Relaxed crystal structures

Sc4Zr3O12 (P-1), relaxed in r2SCAN:
{"group": "P-1", "cell": {"a": 6.165, "b": 6.194, "c": 12.251, "alpha": 99.39, "beta": 99.42, "gamma": 99.76}, "sites": [["Sc", "2i", 0.1051, 0.3227, 0.3192], ["Sc", "2i", 0.1071, 0.316, 0.821], ["Sc", "2i", 0.1778, 0.8586, 0.9456], ["Sc", "2i", 0.3626, 0.3954, 0.5938], ["Zr", "2i", 0.1855, 0.8587, 0.4435], ["Zr", "2i", 0.3605, 0.3882, 0.0946], ["Zr", "2i", 0.4937, 0.9958, 0.7513], ["O", "2i", 0.0744, 0.1766, 0.4599], ["O", "2i", 0.0807, 0.4291, 0.1596], ["O", "2i", 0.078, 0.4167, 0.659], ["O", "2i", 0.0834, 0.1807, 0.9618], ["O", "2i", 0.176, 0.8991, 0.7785], ["O", "2i", 0.1806, 0.9059, 0.2806], ["O", "2i", 0.3216, 0.5825, 0.4637], ["O", "2i", 0.3227, 0.5817, 0.9637], ["O", "2i", 0.4047, 0.0599, 0.0881], ["O", "2i", 0.4131, 0.0604, 0.5883], ["O", "2i", 0.4364, 0.326, 0.2886], ["O", "2i", 0.4405, 0.317, 0.7994]]}

Al4Zr3O12 (P4/nbm), relaxed in r2SCAN:
{"group": "P4/nbm", "origin": 2, "cell": {"a": 9.633, "c": 4.789}, "sites": [["Zr", "2b", 0.25, 0.25, 0.5], ["Zr", "4f", 0, 0, 0.5], ["Al", "8k", 0.522, 0.25, 0], ["O", "8m", 0.6211, 0.3789, 0.178], ["O", "16n", 0.1661, 0.0695, 0.2668]]}

Sc3GaZr3O12 (R3), relaxed in r2SCAN:
{"group": "R3", "cell": {"a": 9.281, "c": 8.664}, "sites": [["Ga", "3a", 0, 0, -0.005], ["Zr", "9b", 0.9468, 0.7351, 0.3505], ["Sc", "9b", 0.0445, 0.2581, 0.654], ["O", "9b", 0.1974, 0.1673, 0.1155], ["O", "9b", 0.7941, 0.8321, 0.8912], ["O", "9b", 0.1802, 0.966, 0.3933], ["O", "9b", 0.8103, 0.029, 0.6043]]}

Al2Zr3O6(BO3)2 (R-3), relaxed in r2SCAN:
{"group": "R-3", "cell": {"a": 4.842, "c": 29.3}, "sites": [["Zr", "3a", 0, 0, 0], ["Zr", "6c", 0, 0, 0.4307], ["Al", "6c", 0, 0, 0.1663], ["B", "6c", 0, 0, 0.2903], ["O", "18f", 0.3788, 0.3285, 0.042], ["O", "18f", 0.3346, 0.0195, 0.1306]]}

CaZr2Ge2O6(BO3)2 (R-3), relaxed in r2SCAN:
{"group": "R-3", "cell": {"a": 4.897, "c": 29.961}, "sites": [["Ca", "3a", 0, 0, 0], ["Zr", "6c", 0, 0, 0.4234], ["Ge", "6c", 0, 0, 0.1664], ["B", "6c", 0, 0, 0.285], ["O", "18f", 0.4082, 0.3732, 0.0478], ["O", "18f", 0.3339, 0.023, 0.132]]}

Mg2Zr2(TeO6)(BO3)2 (C2), relaxed in r2SCAN:
{"group": "I2", "cell": {"a": 4.884, "b": 8.492, "c": 9.786, "beta": 90.67}, "sites": [["Mg", "2a", 0, 0.3333, 0], ["Mg", "2b", 0.5, 0.8956, 0], ["Te", "2a", 0, 0.6947, 0], ["Zr", "4c", -0.0054, 0.0287, 0.2587], ["B", "4c", 0.4925, 0.196, 0.1365], ["O", "4c", 0.3245, 0.699, 0.1116], ["O", "4c", 0.8468, 0.8589, 0.1118], ["O", "4c", 0.8445, 0.5299, 0.1087], ["O", "4c", 0.7748, 0.1903, 0.1347], ["O", "4c", 0.3545, 0.3368, 0.131], ["O", "4c", 0.3426, 0.0586, 0.1347]]}

Mg2Zr2WO6(BO3)2 (C2), relaxed in r2SCAN:
{"group": "I2", "cell": {"a": 4.88, "b": 8.485, "c": 9.794, "beta": 90.75}, "sites": [["Mg", "2a", 0, 0.3333, 0], ["Mg", "2b", 0.5, 0.8932, 0], ["W", "2a", 0, 0.6942, 0], ["Zr", "4c", -0.0093, 0.0276, 0.2587], ["B", "4c", 0.4901, 0.1946, 0.1363], ["O", "4c", 0.3235, 0.6956, 0.1114], ["O", "4c", 0.8499, 0.8571, 0.1129], ["O", "4c", 0.842, 0.5309, 0.1088], ["O", "4c", 0.7727, 0.1899, 0.1342], ["O", "4c", 0.3511, 0.3354, 0.1315], ["O", "4c", 0.3417, 0.0563, 0.1346]]}

Al2Zr2GeO6(BO3)2 (C2), relaxed in r2SCAN:
{"group": "I2", "cell": {"a": 4.72, "b": 8.23, "c": 9.504, "beta": 90.65}, "sites": [["Al", "2a", 0, 0.345, 0], ["Al", "2b", 0.5, 0.8666, 0], ["Ge", "2a", 0, 0.6922, 0], ["Zr", "4c", -0.0147, 0.0226, 0.2607], ["B", "4c", 0.4936, 0.1863, 0.1276], ["O", "4c", 0.3279, 0.6988, 0.1119], ["O", "4c", 0.8291, 0.8546, 0.1097], ["O", "4c", 0.8507, 0.516, 0.1065], ["O", "4c", 0.7873, 0.1972, 0.1234], ["O", "4c", 0.3301, 0.3256, 0.1231], ["O", "4c", 0.3615, 0.0385, 0.1258]]}

Sc2Zr2GeO6(BO3)2 (C2), relaxed in r2SCAN:
{"group": "I2", "cell": {"a": 4.926, "b": 8.497, "c": 9.725, "beta": 90.77}, "sites": [["Sc", "2a", 0, 0.342, 0], ["Sc", "2b", 0.5, 0.8756, 0], ["Ge", "2a", 0, 0.6954, 0], ["Zr", "4c", -0.0182, 0.0276, 0.264], ["B", "4c", 0.4874, 0.1919, 0.1393], ["O", "4c", 0.3193, 0.6907, 0.1108], ["O", "4c", 0.8543, 0.8565, 0.1146], ["O", "4c", 0.8453, 0.5288, 0.1078], ["O", "4c", 0.768, 0.1913, 0.1349], ["O", "4c", 0.3492, 0.3325, 0.1307], ["O", "4c", 0.3417, 0.055, 0.1356]]}

Mg2Zr2(TeO6)(BO3)2 (R3), relaxed in r2SCAN:
{"group": "R3", "cell": {"a": 4.919, "c": 28.956}, "sites": [["Mg", "3a", 0, 0, 0], ["Zr", "3a", 0, 0, 0.4171], ["Zr", "3a", 0, 0, 0.5825], ["Te", "3a", 0, 0, 0.1659], ["Mg", "3a", 0, 0, 0.8337], ["B", "3a", 0, 0, 0.2907], ["B", "3a", 0, 0, 0.709], ["O", "9b", 0.3887, 0.3412, 0.0427], ["O", "9b", 0.6117, 0.6589, 0.9572], ["O", "9b", 0.3185, 0.0011, 0.1282], ["O", "9b", 0.3153, 0.3179, 0.2043]]}
